Relaxed surfaces of Sc2CdZn (Fm-3m)

Miller indices refer to the conventional cell with roughly a = 6.8 Å. A slab's termination, or an adsorbate's site, needn't be the most stable one. Unless it was free, the lattice is the bulk crystal's, which may come from another functional.

A (110) slab (6 Cd, 12 Sc and 6 Zn atoms), relaxed in r2SCAN:
24
Lattice="4.855 0 0 0 6.866 0 0 0 27.0375" pbc="T T F"
Cd 0 0 7.391
Sc 2.427 1.734 7.459
Sc 2.427 5.132 7.459
Zn 0 3.433 7.589
Zn 2.427 0 9.851
Sc 0 1.692 9.868
Cd 2.427 3.433 9.891
Sc 0 5.174 9.868
Cd 0 0 12.309
Sc 2.427 1.709 12.297
Zn 0 3.433 12.282
Sc 2.427 5.157 12.297
Sc 0 1.724 14.74
Cd 2.427 3.433 14.729
Sc 0 5.142 14.74
Zn 2.427 0 14.755
Cd 0 0 17.147
Sc 2.427 1.741 17.17
Zn 0 3.433 17.187
Sc 2.427 5.125 17.17
Zn 2.427 0 19.448
Sc 0 1.699 19.579
Cd 2.427 3.433 19.647
Sc 0 5.167 19.579

A (100) slab (5 Cd, 10 Sc and 5 Zn atoms), relaxed in r2SCAN with the first 8 atoms held:
20
Lattice="4.855 0 0 0 4.855 0 0 0 30.3485" pbc="T T F"
Cd 0 0 12.599
Zn 2.427 2.427 12.599
Sc 2.427 0 14.316
Sc 0 2.427 14.316
Zn 0 0 16.032
Cd 2.427 2.427 16.032
Sc 2.427 0 17.749
Sc 0 2.427 17.749
Sc 2.427 0 7.545
Sc 0 2.427 7.545
Zn 0 0 9.1
Cd 2.427 2.427 9.156
Sc 2.427 0 10.884
Sc 0 2.427 10.884
Cd 0 0 19.466
Zn 2.427 2.427 19.464
Sc 2.427 0 21.247
Sc 0 2.427 21.247
Zn 0 0 22.775
Cd 2.427 2.427 23.034

A (111) slab (8 Cd, 16 Sc and 8 Zn atoms), relaxed in r2SCAN:
32
Lattice="4.855 0 0 0 8.4091 0 0 0 30.7563" pbc="T T F"
Zn 0 2.768 7.901
Sc 2.427 1.223 8.466
Sc 0 5.652 8.628
Cd 2.427 4.077 9.026
Cd 0 0.053 9.412
Sc 2.427 6.898 10.409
Sc 0 2.888 10.502
Zn 2.427 1.345 11.353
Zn 0 5.622 11.527
Sc 2.427 4.172 12.32
Sc 0 0.02 12.417
Cd 2.427 6.965 13.354
Cd 0 2.84 13.462
Sc 2.427 1.385 14.333
Sc 0 5.621 14.424
Zn 2.427 4.174 15.339
Zn 0 0.03 15.417
Sc 2.427 6.992 16.333
Sc 0 2.82 16.423
Cd 2.427 1.364 17.295
Cd 0 5.648 17.403
Sc 2.427 4.185 18.34
Sc 0 0.033 18.436
Zn 2.427 6.991 19.229
Zn 0 2.859 19.404
Sc 2.427 1.316 20.255
Sc 0 5.716 20.347
Cd 2.427 4.152 21.345
Cd 0 0.127 21.73
Sc 2.427 6.961 22.129
Sc 0 2.982 22.291
Zn 2.427 1.436 22.856

A (331) slab (14 Cd, 28 Sc and 14 Zn atoms), relaxed in r2SCAN:
56
Lattice="9.71 0 0 2.4275 10.5812 0 0 0 25.9261" pbc="T T F"
Cd 2.432 10.393 7.514
Sc 5.068 8.987 7.995
Sc 9.496 9.004 7.996
Zn 7.287 7.24 8.441
Zn 2.425 7.348 8.361
Sc 4.839 5.648 8.643
Sc 9.727 5.625 8.644
Cd 2.452 3.871 8.948
Cd 7.26 3.946 8.955
Sc 4.881 2.103 9.353
Sc 9.686 2.225 9.392
Zn 2.413 0.595 9.747
Zn 7.299 0.566 9.801
Sc 2.439 9.503 10.185
Sc 7.275 9.54 10.233
Cd 9.717 7.796 10.65
Cd 4.853 7.796 10.673
Sc 2.426 6.088 10.968
Sc 7.287 6.099 11.033
Zn 4.846 4.424 11.347
Zn 9.722 4.452 11.392
Sc 2.437 2.77 11.72
Sc 7.273 2.806 11.739
Cd 9.695 1.149 12.161
Cd 4.869 1.173 12.232
Sc 9.71 10.039 12.573
Sc 4.854 10.066 12.571
Zn 2.438 8.35 12.939
Zn 7.272 8.357 12.987
Sc 4.856 6.641 13.355
Sc 9.71 6.668 13.353
Cd 2.413 4.953 13.695
Cd 7.297 4.977 13.765
Sc 9.719 3.32 14.187
Sc 4.845 3.355 14.206
Zn 7.271 1.674 14.534
Zn 2.437 1.701 14.579
Sc 9.705 0.026 14.893
Sc 4.856 0.038 14.958
Cd 4.857 8.911 15.253
Cd 9.703 8.911 15.276
Sc 2.435 7.167 15.693
Sc 7.271 7.204 15.741
Zn 9.694 5.56 16.125
Zn 4.87 5.531 16.179
Sc 7.306 3.901 16.534
Sc 2.402 4.023 16.573
Cd 9.733 2.18 16.971
Cd 4.831 2.255 16.978
Sc 2.444 0.478 17.283
Sc 7.265 0.501 17.282
Zn 2.423 9.467 17.485
Zn 7.285 9.36 17.566
Sc 4.642 7.72 17.931
Sc 9.924 7.704 17.93
Cd 7.278 6.314 18.412

A (211) slab (8 Cd, 16 Sc and 8 Zn atoms), relaxed in r2SCAN:
32
Lattice="4.855 0 0 0 11.8922 0 0 0 24.7106" pbc="T T F"
Cd 0 0.013 7.528
Sc 0 2.975 7.639
Sc 0 8.887 7.704
Zn 0 5.917 7.803
Cd 2.427 7.627 8.519
Zn 2.427 1.802 8.641
Sc 2.427 4.769 8.826
Sc 2.427 10.773 8.819
Sc 0 0.991 10.261
Sc 0 6.978 10.325
Cd 0 4.04 10.438
Zn 0 9.971 10.408
Sc 2.427 8.783 11.519
Sc 2.427 2.834 11.558
Zn 2.427 5.779 11.621
Cd 2.427 11.703 11.602
Zn 0 2.149 13.089
Cd 0 8.118 13.108
Sc 0 5.094 13.152
Sc 0 11.037 13.192
Cd 2.427 3.888 14.272
Zn 2.427 9.849 14.302
Sc 2.427 0.951 14.385
Sc 2.427 6.937 14.45
Sc 0 3.16 15.884
Sc 0 9.048 15.891
Zn 0 6.126 16.07
Cd 0 0.301 16.192
Zn 2.427 2.011 16.907
Sc 2.427 10.933 17.006
Sc 2.427 4.953 17.072
Cd 2.427 7.916 17.182
